Relaxed crystal structures

FeCo9 (P4/m), relaxed in r2SCAN:
{"group": "P4/m", "cell": {"a": 5.568, "c": 3.52}, "sites": [["Fe", "1a", 0, 0, 0], ["Co", "1d", 0.5, 0.5, 0.5], ["Co", "4j", 0.201, 0.4048, 0], ["Co", "4k", 0.697, 0.8975, 0.5]]}
